Relaxed structures from a DFT study of one Cs atom on free-standing pristine monolayer 1H-TaS2

They can include metastable forms and reference structures, such as a clean host or a free molecule. Learned potentials proposed many of the starting structures, and made any amorphous part.

A slab (CsS32Ta16), relaxed in rev-vdW-DF2:
49
Lattice="13.3021 0 0 -6.6511 11.52 0 0 0 17" pbc="T T F"
S 1.659 0.96 5.591
S 4.997 0.955 5.597
S 8.304 0.951 5.579
S 11.633 0.964 5.601
S 6.646 3.842 5.572
S -0.008 3.855 5.576
S 3.323 3.855 5.587
S 9.98 3.853 5.58
S -1.663 6.717 5.589
S 1.658 6.723 5.606
S 4.973 6.714 5.586
S 8.323 6.715 5.597
S -3.321 9.597 5.578
S 0.002 9.602 5.589
S 3.309 9.6 5.575
S 6.649 9.603 5.592
Ta 3.339 1.932 7.134
Ta 6.672 1.94 7.15
Ta 9.94 1.94 7.135
Ta 0.008 1.951 7.131
Ta 5.011 4.787 7.15
Ta 8.306 4.771 7.15
Ta 6.646 7.661 7.134
Ta -4.963 10.546 7.133
Ta 4.964 10.538 7.131
Ta -1.662 4.799 7.154
Ta 1.653 4.785 7.153
Ta -3.308 7.688 7.154
Ta -0.016 7.69 7.158
Ta 3.334 7.696 7.153
Ta -1.662 10.54 7.154
Ta 1.665 10.56 7.153
S 1.67 0.966 8.694
S 4.991 0.963 8.703
S 8.31 0.959 8.721
S 11.625 0.969 8.683
S -0.007 3.84 8.731
S 3.327 3.846 8.712
S 6.646 3.842 8.732
S 9.976 3.843 8.72
S -1.667 6.715 8.728
S 1.663 6.72 8.711
S 4.983 6.716 8.713
S 8.312 6.716 8.703
S -3.333 9.604 8.731
S 0.003 9.607 8.728
S 3.322 9.607 8.731
S 6.65 9.59 8.693
Cs 13.281 0.007 11.428

A slab (CsS32Ta16), relaxed in rev-vdW-DF2:
49
Lattice="13.3021 0 0 -6.6511 11.52 0 0 0 17" pbc="T T F"
S 1.671 0.939 5.576
S 4.989 0.944 5.592
S 8.311 0.938 5.569
S 11.624 0.943 5.592
S -0.008 3.841 5.584
S 3.333 3.832 5.561
S 6.645 3.835 5.595
S 9.973 3.83 5.557
S -1.659 6.708 5.57
S 1.655 6.714 5.589
S 4.99 6.702 5.585
S 8.305 6.704 5.604
S -3.325 9.586 5.586
S 0.003 9.586 5.557
S 3.311 9.588 5.581
S 6.651 9.578 5.562
Ta 0.011 1.907 7.111
Ta 3.328 1.932 7.127
Ta 6.674 1.906 7.144
Ta 9.941 1.934 7.128
Ta -1.698 4.796 7.129
Ta 1.691 4.78 7.127
Ta -3.308 7.656 7.144
Ta -0.017 7.692 7.14
Ta 3.339 7.665 7.144
Ta 6.636 7.682 7.15
Ta -5.003 10.528 7.128
Ta -1.634 10.524 7.14
Ta 1.639 10.545 7.141
Ta 4.999 10.511 7.127
Ta 4.971 4.784 7.15
Ta 8.338 4.762 7.151
S 1.671 0.94 8.689
S 4.98 0.948 8.691
S 8.319 0.941 8.714
S 11.626 0.943 8.673
S -0.006 3.84 8.681
S 3.319 3.825 8.724
S 6.645 3.832 8.708
S 9.986 3.822 8.729
S -1.657 6.7 8.713
S 1.654 6.705 8.693
S 4.987 6.704 8.718
S 8.307 6.706 8.7
S -3.332 9.592 8.698
S 0.003 9.586 8.729
S 3.319 9.593 8.702
S 6.65 9.594 8.722
Cs -0.026 1.91 11.443

A slab (CsS32Ta16), relaxed in rev-vdW-DF2:
49
Lattice="13.3021 0 0 -6.6511 11.52 0 0 0 17" pbc="T T F"
S 1.669 0.963 5.56
S 4.984 0.969 5.603
S 8.308 0.962 5.557
S 11.634 0.975 5.592
S -0.009 3.849 5.584
S 3.33 3.838 5.586
S 6.64 3.84 5.597
S 9.982 3.846 5.572
S -1.662 6.717 5.558
S 1.652 6.722 5.59
S 4.987 6.71 5.56
S 8.315 6.721 5.591
S -3.327 9.598 5.587
S -0.001 9.594 5.573
S 3.309 9.598 5.587
S 6.662 9.595 5.577
Ta 0.038 1.922 7.129
Ta 9.936 1.933 7.129
Ta -1.673 4.823 7.141
Ta 1.672 4.788 7.145
Ta 8.324 4.783 7.144
Ta -3.293 7.666 7.141
Ta -0.03 7.679 7.141
Ta 3.347 7.654 7.128
Ta 6.629 7.664 7.128
Ta -4.982 10.585 7.129
Ta -1.649 10.552 7.145
Ta 1.636 10.587 7.129
Ta 4.996 10.551 7.112
Ta 3.301 1.921 7.151
Ta 6.68 1.908 7.151
Ta 4.979 4.817 7.151
S 1.656 0.956 8.727
S 4.984 0.966 8.703
S 8.321 0.955 8.73
S 11.635 0.973 8.675
S -0.01 3.84 8.701
S 3.327 3.84 8.719
S 6.643 3.841 8.707
S 9.983 3.837 8.713
S -1.662 6.718 8.73
S 1.659 6.728 8.695
S 4.987 6.725 8.726
S 8.308 6.726 8.693
S -3.335 9.602 8.698
S 0.007 9.598 8.712
S 3.311 9.598 8.68
S 6.661 9.595 8.689
Cs 4.975 10.573 11.443
